Relaxed structures from a DFT study of gaseous [ZnCl2]2; name: zinc dichloride dimer

They can include metastable forms and fragments. An ion may have rearranged or come apart. Learned potentials proposed many of the starting structures.

The neutral form of (ZnCl2)2 (4 Cl and 2 Zn atoms, singlet), relaxed in ωB97X-D3(BJ):
6
pbc="F F F"
Zn -1.344 0.622 0.449
Cl -0.337 -1.381 0.902
Cl -3.192 1.453 1.035
Zn 1.349 -0.618 -0.44
Cl 0.354 1.396 -0.871
Cl 3.17 -1.473 -1.075

The cation of (ZnCl2)2 (4 Cl and 2 Zn atoms, charge +1, doublet), relaxed in ωB97X-D3(BJ):
6
pbc="F F F"
Zn -1.072 0.681 0.616
Cl -0.494 -1.42 0.826
Cl -2.834 1.798 1.626
Zn 1.2 -0.765 -0.69
Cl 0.416 1.469 -0.78
Cl 2.784 -1.761 -1.597

The anion of (ZnCl2)2 (4 Cl and 2 Zn atoms, charge -1, doublet), relaxed in ωB97X-D3(BJ):
6
pbc="F F F"
Zn -0.587 1.319 1.428
Cl 0.663 -0.772 1.775
Cl -2.041 0.075 -0.126
Zn 0.216 -0.485 -0.526
Cl 0.9 1.771 -0.491
Cl 0.849 -1.908 -2.059
